Relaxed point defects in Pt2Si3 (P63/mmc)

Each is one defect in a periodic cell, named by the atoms that it adds and removes. Nearby atoms may have rearranged, and its site needn't be the most stable one. Unless it was free, the lattice is the bulk crystal's, which may come from another functional.

Rh in place of one Pt atom (Pt27RhSi42), relaxed in r2SCAN:
70
Lattice="-9.7744 3.3859 0 1.9549 -10.1578 0 0 0 12.011" pbc="T T T"
Si 0.106 -9 0.782
Si -5.842 -5.573 0.787
Si -1.884 -5.624 0.779
Si -7.745 -2.286 0.779
Si -3.84 -2.226 0.773
Si 0.09 -2.233 0.772
Si -5.794 1.154 0.759
Pt -1.838 -7.881 1.646
Pt 0.125 -4.479 1.649
Pt -5.765 -1.087 1.645
Pt -7.692 2.322 1.643
Rh -7.737 -4.48 1.669
Pt -3.798 -4.469 1.657
Pt -1.836 -1.103 1.651
Si 0.044 -6.763 2.957
Si -7.793 -6.725 2.955
Si -3.899 -6.745 3.006
Si -5.883 -3.386 2.97
Si -1.953 -3.37 3.038
Si -7.804 0.019 2.992
Si -3.895 0.022 2.992
Pt -7.932 2.227 4.349
Pt -2.055 -7.898 4.354
Pt -7.911 -4.532 4.358
Pt -4.016 -4.529 4.364
Pt -0.1 -4.538 4.356
Pt -5.952 -1.148 4.352
Pt -2.06 -1.134 4.358
Si -0.063 -9.03 5.237
Si -5.933 -5.667 5.237
Si -2.02 -5.647 5.245
Si -7.877 -2.271 5.234
Si -3.971 -2.273 5.238
Si -0.076 -2.274 5.235
Si -5.926 1.118 5.225
Si -1.875 -7.879 6.772
Si -7.738 -4.498 6.776
Si -3.834 -4.505 6.782
Si 0.088 -4.497 6.777
Si -5.779 -1.11 6.768
Si -1.882 -1.106 6.776
Si -7.743 2.266 6.766
Pt -5.748 1.148 7.646
Pt 0.111 -9.003 7.657
Pt -5.752 -5.637 7.657
Pt -1.83 -5.623 7.663
Pt -7.691 -2.234 7.654
Pt -3.797 -2.243 7.657
Pt 0.109 -2.23 7.655
Si -3.912 -6.791 9
Si -0.006 -6.792 9.027
Si -5.874 -3.404 9.026
Si -1.962 -3.405 9.024
Si -7.823 -0.015 9
Si -3.912 -0.015 9.006
Si -0.01 -0.012 9.029
Pt -0.101 -9.067 10.363
Pt -5.985 -5.659 10.362
Pt -2.086 -5.68 10.369
Pt -7.941 -2.301 10.357
Pt -4.017 -2.284 10.365
Pt -0.106 -2.302 10.363
Pt -5.98 1.093 10.354
Si -2.019 -7.929 11.241
Si -0.075 -4.545 11.247
Si -5.95 -1.155 11.24
Si -2.017 -1.15 11.247
Si -7.888 2.254 11.24
Si -7.888 -4.53 11.312
Si -3.993 -4.531 11.256
